Relaxed surfaces of ZnSnO3 (R3c)

Miller indices refer to the conventional cell with roughly a = 5.3 Å, c = 14.0 Å. A slab's termination, or an adsorbate's site, needn't be the most stable one. Unless it was free, the lattice is the bulk crystal's, which may come from another functional.

A (11-20) slab (24 O, 8 Sn and 8 Zn atoms), relaxed in r2SCAN+rVV10:
40
Lattice="5.5572 0 0 0.5794 7.6296 0 0 0 24.2372" pbc="T T F"
O 4.87 7.005 7.074
O 1.258 4.203 7.393
O 2.636 1.944 7.485
Zn 5.961 5.789 7.955
Zn 0.682 2.269 8.096
Sn 2.895 0.071 8.216
Sn 2.974 3.815 8.32
O 0.939 0.404 8.875
O 3.128 5.732 8.93
O 4.755 3.175 9.064
O 1.963 3.095 9.935
O 3.733 0.409 10.018
O 5.83 5.707 10.014
Sn 0.672 7.612 10.709
Sn 0.297 3.841 10.795
Zn 3.641 6.008 10.828
Zn 3.348 2.1 10.925
O 5.477 1.892 11.466
O 3.994 4.213 11.635
O 2.241 6.964 11.841
O 5.019 6.964 12.396
O 1.215 4.213 12.603
O 2.698 1.892 12.771
Zn 0.57 2.1 13.312
Sn 3.076 3.841 13.442
Zn 0.862 6.008 13.41
Sn 3.451 7.612 13.528
O 0.955 0.409 14.219
O 3.052 5.707 14.223
O 4.741 3.095 14.302
O 1.977 3.175 15.174
O 5.906 5.732 15.307
O 3.718 0.404 15.363
Sn 5.753 3.815 15.917
Sn 0.117 0.071 16.021
Zn 3.461 2.269 16.141
Zn 3.182 5.789 16.282
O 5.415 1.944 16.752
O 4.037 4.203 16.844
O 2.091 7.005 17.163

A (01-12) slab (18 O, 6 Sn and 6 Zn atoms), relaxed in r2SCAN+rVV10 with the first 10 atoms held:
30
Lattice="5.2596 0 0 0 5.5572 0 0 0 24.2245" pbc="T T F"
O 4.507 0.231 10.955
O 3.382 3.01 10.955
Zn 2.63 0.828 11.213
Zn 0 3.607 11.213
O 1.034 2.211 12.179
O 1.596 4.99 12.179
Sn 0 0.599 12.877
Sn 2.63 3.378 12.877
O 3.474 1.499 13.27
O 4.416 4.278 13.27
O 1.91 2.504 7.194
O 0.72 5.282 7.194
Zn 2.421 0.621 7.468
Zn 0.208 3.399 7.468
O 4.314 2.013 8.33
O 3.575 4.791 8.33
Sn 5.245 0.316 9.007
Sn 2.645 3.094 9.007
O 1.761 1.227 9.54
O 0.869 4.005 9.54
O 0.796 0.537 14.781
O 1.834 3.315 14.781
Zn 2.705 1.058 15.011
Zn 5.184 3.837 15.011
O 4.204 2.495 16.141
O 3.686 5.274 16.141
Sn 0.131 0.874 16.664
Sn 2.499 3.652 16.664
O 1.752 1.881 17.252
O 0.878 4.659 17.252

A (10-17) slab (36 O, 12 Sn and 12 Zn atoms), relaxed in r2SCAN+rVV10 with the first 24 atoms held:
60
Lattice="5.2596 0 0 -2.6298 11.6026 0 0 0 25.6339" pbc="T T F"
Sn 2.63 3.267 10.833
O 1.786 11.394 10.794
Zn 0 1.589 10.881
O 1.034 6.486 11.185
O 1.878 1.432 11.513
O 3.474 7.679 11.708
Sn 0 11.155 11.747
Zn 2.63 9.476 11.794
O 4.226 2.771 12.099
O 0.752 9.32 12.426
O 1.786 3.964 12.621
Zn 2.63 5.761 12.708
Sn 0 7.44 12.66
O -1.596 10.658 13.012
O -0.752 5.605 13.34
O 3.474 0.249 13.535
Zn 2.63 2.046 13.622
Sn 0 3.725 13.574
O 1.596 6.943 13.926
O 0.752 1.889 14.253
O -0.844 8.136 14.449
Sn 0 0.01 14.487
Zn 0 9.934 14.535
O 3.664 3.228 14.84
O 1.882 2.742 7.229
O -0.746 4.403 7.639
Zn 2.624 4.48 7.684
O 0.69 10.791 8.047
Zn 2.586 0.996 8.09
Sn 0.104 2.727 8.158
O 0.637 0.711 8.316
O 1.673 5.91 8.44
O -0.953 7.347 8.905
Zn -0.058 8.992 9.041
Sn 2.417 10.674 9.041
O 3.708 2.135 9.344
Zn -0.061 5.579 9.305
O 1.836 8.821 9.573
O 0.847 3.347 9.914
Sn 2.623 6.914 9.903
O -1.114 10.242 10.222
O 3.485 5.075 10.472
O 1.822 9.745 15.203
O 0.912 4.461 15.381
Zn -0.052 6.12 15.435
Sn 2.61 7.846 15.425
O -1.001 11.077 15.777
O 3.366 6.096 16.051
Sn 2.704 4.178 16.321
O 4.397 0.738 16.369
Zn -0.083 2.628 16.643
O 0.963 7.361 16.664
O 1.793 2.428 16.903
Sn 2.561 0.64 17.231
O -1.909 8.748 17.238
Sn 0 8.903 17.278
O 4.1 3.808 17.618
Zn 2.707 10.713 17.572
O 0.897 10.379 18.074
O 1.258 0.135 18.565

A (01-15) slab (60 O, 20 Sn and 20 Zn atoms), relaxed in r2SCAN+rVV10 with the first 38 atoms held:
100
Lattice="9.2849 0 0 -2.9794 10.0884 0 0 0 26.1837" pbc="T T F"
O 4.94 3.321 10.965
O 3.451 8.366 10.965
Zn 1.986 0.586 11.201
Zn 0.496 5.631 11.201
Sn 6.491 4.659 11.415
Sn 5.001 9.703 11.415
O 0.086 1.104 11.475
O -1.403 6.148 11.475
O 4.195 0.455 11.901
O 2.705 5.499 11.901
O 7.615 3.129 12.156
O 6.125 8.173 12.156
Zn 3.649 3.82 12.391
Zn 2.159 8.864 12.391
Sn 0.359 2.848 12.606
Sn -1.131 7.892 12.606
O 2.335 2.354 12.665
O 0.845 7.398 12.665
O 6.922 0.086 13.092
O 5.432 5.131 13.092
O 0.471 4.744 13.346
O -1.018 9.788 13.346
Zn 6.801 2.009 13.581
Zn 5.312 7.053 13.581
Sn 3.512 1.037 13.796
Sn 2.022 6.081 13.796
O 4.902 2.526 13.856
O 3.413 7.57 13.856
O -0.274 1.877 14.282
O -1.764 6.921 14.282
O 3.146 4.551 14.537
O 1.656 9.595 14.537
Zn 0.669 0.198 14.772
Zn -0.82 5.242 14.772
O 7.151 3.776 15.046
Sn 5.175 4.27 14.986
O 5.661 8.82 15.046
Sn 3.685 9.314 14.986
O 4.761 9.86 7.047
O 6.076 4.847 7.089
O 2.751 2.875 7.257
Zn 3.44 1.131 7.738
Zn 4.593 3.85 7.845
O 0.434 4.738 7.774
O -0.935 9.705 7.804
Zn 1.884 5.979 7.895
Sn 0.091 0.039 7.996
Sn 7.745 5.08 7.996
O 3.278 7.239 8.209
Zn 3.42 9.163 8.183
O 5.152 2.048 8.292
O -1.378 7.03 8.514
O 0.118 1.938 8.571
O 1.58 9.647 8.823
Sn 1.683 3.215 8.926
O 3.052 4.752 9.075
Sn 0.096 8.335 9.068
O 5.829 9.115 9.608
O 7.38 4.098 9.658
O 2.797 1.672 9.824
O 1.206 6.795 9.801
Zn 8.123 2.361 10.011
Zn 6.623 7.406 10.021
Sn 4.885 1.477 10.176
Sn 3.39 6.502 10.165
O 6.834 0.93 10.333
O 5.342 6.032 10.351
O 0.707 3.706 10.712
O -0.855 8.778 10.756
O 2.352 1.52 15.441
Zn 2.043 3.418 15.502
O 0.959 6.477 15.536
Zn 0.617 8.344 15.605
O 5.252 6.119 15.784
O 6.86 0.997 15.902
Sn 6.808 7.491 16.203
Sn 8.293 2.495 16.256
O 0.459 3.906 16.365
O -1.04 9.059 16.357
O 4.438 3.164 16.567
O 3.098 8.235 16.627
O -1.372 5.967 16.842
O 0.178 0.952 17.213
Sn 2.217 0.82 17.321
Zn 5.666 1.677 17.358
Zn 4.258 6.647 17.416
O 4.161 0.389 17.592
Sn 0.554 5.718 17.602
O 7.127 2.828 17.835
O 2.63 5.463 17.762
O 5.725 7.944 17.838
Zn 5.237 9.766 18.015
Sn 3.713 3.883 18.284
Sn 2.198 8.887 18.276
O 0.762 7.63 18.369
O 2.445 2.405 18.547
Zn 7.147 4.681 18.523
O 5.206 5.023 18.788
O 3.589 10.065 18.914
O -0.352 4.915 19.115

A (11-26) slab (36 O, 12 Sn and 12 Zn atoms), relaxed in r2SCAN+rVV10 with the first 20 atoms held:
60
Lattice="7.6515 0 0 -3.6154 8.3617 0 0 0 23.7575" pbc="T T F"
Zn 3.041 1.315 10.625
Zn 6.866 1.315 10.625
O 0.282 5.204 10.643
O -0.878 7.714 10.704
O 1.316 2.281 10.83
O 2.948 6.295 11.203
Sn -2.759 7.078 11.163
Sn 1.067 7.078 11.163
O 4.108 3.253 11.329
O 5.142 0.689 11.389
O 0.282 0.242 12.386
O -0.878 2.751 12.447
Zn -0.575 4.714 12.368
Zn 3.251 4.714 12.368
O -2.299 5.68 12.573
O 2.948 1.332 12.945
Sn 1.067 2.115 12.905
Sn 4.892 2.115 12.905
O 1.526 4.088 13.132
O 0.492 6.652 13.071
O 6.333 0.913 7.101
Zn -1.09 2.914 7.249
O 4.416 6.756 7.194
O 4.724 3.616 7.324
O -0.834 7.96 7.337
Zn 2.922 2.962 7.368
O 1.168 2.197 7.531
Sn 0.727 0.261 7.683
O -0.147 4.59 7.698
Zn -1.452 5.987 7.827
Sn 4.599 0.231 7.895
Zn 3.229 6.216 8.748
O 3.854 1.751 8.921
O 2.651 4.276 8.887
O 1.55 7.16 9.061
O -1.112 2.807 9.427
Sn 0.743 3.777 9.41
Sn 4.676 3.663 9.454
O 5.089 5.627 9.566
O -3.452 8.297 9.574
Zn 3.339 8.019 13.911
O 4.259 3.602 14.079
Zn -0.318 8.045 14.071
O 3.114 6.153 14.173
O 5.339 0.685 14.252
O -0.694 4.77 14.693
Sn 5.034 5.442 14.73
O 0.389 1.659 14.772
Sn 1.275 5.462 14.785
O -2.035 7.457 14.861
Zn -0.429 3.235 15.916
O 0.785 7.179 15.877
O 1.481 3.951 16.097
Sn 1.259 0.539 16.188
Zn 3.456 3.362 16.212
Sn 5.262 0.567 16.305
O 3.075 1.304 16.452
O 4.415 4.984 16.509
O 5.604 2.448 16.643
O 3.55 8.327 16.857

A (11-23) slab (60 O, 20 Sn and 20 Zn atoms), relaxed in r2SCAN+rVV10 with the first 34 atoms held:
100
Lattice="9.1098 0 0 -3.0366 10.6916 0 0 0 25.7279" pbc="T T F"
O 3.089 0.938 10.806
O 1.571 6.284 10.806
Zn 3.037 3.191 11.366
Zn 1.518 8.537 11.366
Sn 0 2.567 11.719
Sn -1.518 7.912 11.719
O 0.053 4.535 12.44
O -1.465 9.88 12.44
Zn 6.073 1.165 12.511
Zn 4.555 6.511 12.511
O 5.911 4.628 12.606
O 4.392 9.974 12.606
O 3.146 4.673 12.685
O 1.628 10.019 12.685
Sn 3.037 0.54 12.864
O 1.628 2.093 12.85
O 4.392 2.139 12.93
Sn 1.518 5.886 12.864
O 0.11 7.439 12.85
O 2.874 7.484 12.93
O 7.644 2.232 13.096
O 6.126 7.578 13.096
Zn 7.592 4.485 13.656
Zn 6.073 9.83 13.656
Sn 4.555 3.86 14.009
Sn 3.037 9.206 14.009
O 6.126 0.482 14.73
O 4.608 5.828 14.73
Zn 1.518 2.459 14.801
Zn 0 7.804 14.801
O 2.874 0.576 14.895
O 1.356 5.922 14.895
O 0.11 0.621 14.975
O -1.408 5.967 14.975
O 0.177 1.815 7.599
O -1.88 8.551 7.608
Sn -2.725 10.498 7.852
O 3.328 2.332 7.963
O 5.918 2.397 8.032
O 4.258 7.457 8.038
Zn 4.588 3.866 8.104
O 1.504 7.605 8.077
Zn 3.057 9.013 8.062
O -0.013 4.42 8.24
O 1.58 10.277 8.203
Sn 1.568 3.218 8.342
O 2.893 4.847 8.289
Zn 7.667 3.063 8.368
Sn 0.032 8.922 8.385
O 4.552 10.253 8.425
O 6.006 5.096 8.526
O 2.092 0.055 8.584
Zn 6.036 7.194 8.842
Sn 4.633 1.3 9.343
Sn 2.999 6.575 9.375
Zn -0.018 5.206 10.101
O 4.612 3.225 10.22
O 3.077 8.573 10.188
O 1.385 3.265 10.339
O 6.183 8.783 10.323
O 7.704 3.47 10.399
O -0.16 8.705 10.36
O -1.684 6.283 10.489
Zn -1.53 10.582 10.496
O 6.094 0.725 10.599
O -0.177 0.834 10.646
Sn 6.042 4.65 10.574
O 4.593 6.136 10.597
Sn 4.504 9.985 10.575
Sn 7.579 1.833 15.13
O 6.199 3.383 15.137
Sn 6.069 7.189 15.115
O 4.65 8.739 15.144
O -1.657 8.776 15.179
O 3.14 3.338 15.314
O -0.13 3.366 15.304
O 1.535 8.928 15.33
Zn 4.547 0.472 15.902
Sn 0.194 5.116 16.323
Sn -1.472 10.413 16.355
Zn 3.521 5.876 16.557
Zn 6.271 3.944 17.051
O 5.84 7.294 17.132
O 1.632 1.71 17.241
O 0.135 7.078 17.182
Zn 4.616 8.912 17.225
O 7.275 1.982 17.252
Sn 3.104 3.133 17.298
Sn 1.532 8.535 17.313
O 4.507 1.707 17.414
O 1.827 4.665 17.424
O 3.161 7.471 17.517
O 0.104 9.904 17.506
O 4.536 4.492 17.602
O 2.943 10.042 17.628
O -1.29 4.854 17.692
O 6.079 10.199 17.654
Zn -0.14 1.43 17.821
Zn -1.656 6.738 17.792
Sn 5.95 1.075 18.703

A (0001) slab (72 O, 24 Sn and 24 Zn atoms), relaxed in r2SCAN+rVV10 with the first 56 atoms held:
120
Lattice="10.5191 0 0 -5.2596 9.1098 0 0 0 28.8843" pbc="T T F"
O 0.752 1.408 11.794
O 6.012 1.408 11.794
O -1.786 3.199 11.794
O 3.474 3.199 11.794
O 1.034 4.502 11.794
O 6.294 4.502 11.794
O -1.878 5.963 11.794
O 3.382 5.963 11.794
O -4.416 7.754 11.794
O 0.844 7.754 11.794
O -1.596 9.057 11.794
O 3.664 9.057 11.794
Zn 2.63 1.518 12.436
Zn 7.889 1.518 12.436
Zn 0 6.073 12.436
Zn 5.26 6.073 12.436
Sn 0 0 13.153
Sn 5.26 0 13.153
Sn -2.63 4.555 13.153
Sn 2.63 4.555 13.153
O 1.786 0.163 14.121
O 7.046 0.163 14.121
O 4.226 1.465 14.121
O 9.485 1.465 14.121
O 1.878 2.927 14.121
O 7.137 2.927 14.121
O -0.844 4.718 14.121
O 4.416 4.718 14.121
O 1.596 6.02 14.121
O 6.855 6.02 14.121
O -0.752 7.482 14.121
O 4.507 7.482 14.121
Zn 0 3.037 14.763
Zn 5.26 3.037 14.763
Zn -2.63 7.592 14.763
Zn 2.63 7.592 14.763
Sn 2.63 1.518 15.48
Sn 7.889 1.518 15.48
Sn 0 6.073 15.48
Sn 5.26 6.073 15.48
O 0.844 1.681 16.448
O 6.103 1.681 16.448
O -1.596 2.984 16.448
O 3.664 2.984 16.448
O 0.752 4.445 16.448
O 6.012 4.445 16.448
O -1.786 6.236 16.448
O 3.474 6.236 16.448
O -4.226 7.539 16.448
O 1.034 7.539 16.448
O -1.878 9 16.448
O 3.382 9 16.448
Zn 0 0 17.09
Zn 5.26 0 17.09
Zn -2.63 4.555 17.09
Zn 2.63 4.555 17.09
O 2.829 0.41 6.995
O -1.059 6.454 6.995
O 6.119 6.8 6.995
Zn -2.63 7.592 7.148
Sn 2.65 1.357 8.643
Sn -0.149 6.137 8.643
Sn 5.389 6.171 8.643
Sn 7.889 1.518 8.751
O 1.696 2.943 9.403
O 4.493 4.552 9.403
O 1.701 6.17 9.403
O -0.809 1.604 9.472
O 4.435 1.678 9.466
O 6.905 3.052 9.472
O -0.765 4.43 9.466
O 4.219 7.557 9.466
O 1.794 9.008 9.471
O -3.399 6.16 9.591
O -1.005 7.641 9.591
O -3.485 8.974 9.591
Zn 2.63 4.555 10.081
Zn 5.241 0.056 10.244
Zn -2.572 4.543 10.244
Zn 5.22 9.066 10.245
Sn 0.047 3.038 10.746
Sn 5.235 3.077 10.746
Sn 2.608 7.55 10.746
Sn -2.63 7.592 10.831
Sn 0.036 3.038 17.811
Sn 5.26 3.036 17.838
Sn -2.647 7.56 17.812
Sn 2.611 7.622 17.811
O -0.747 1.43 18.746
O 4.395 7.748 18.746
O -3.647 9.042 18.746
O 6.836 0.064 18.77
O 1.896 3.157 18.77
O -0.949 4.537 18.752
O 7.046 5.889 18.77
O 1.805 6.02 18.753
O -0.856 7.663 18.752
O 4.471 1.507 18.933
O 6.979 3.119 18.933
O 4.329 4.485 18.933
Zn 2.574 1.422 19.72
Zn 8.001 1.519 19.72
Zn 5.204 6.17 19.72
Sn -2.513 4.545 20.025
Sn 2.581 4.661 20.025
Sn -0.067 9.014 20.025
Sn 0 0 20.139
Zn 0 6.073 20.087
O 8.72 0.156 21.026
O 1.034 1.48 21.026
O 6.024 7.474 21.026
O 3.554 0.203 21.099
O 8.567 2.977 21.099
O 0.941 4.585 21.123
O 3.658 5.93 21.099
O -1.76 6.003 21.123
O 0.819 7.633 21.124
Zn -0.067 2.984 21.262
Zn 2.709 7.56 21.263
Zn -2.642 7.676 21.263
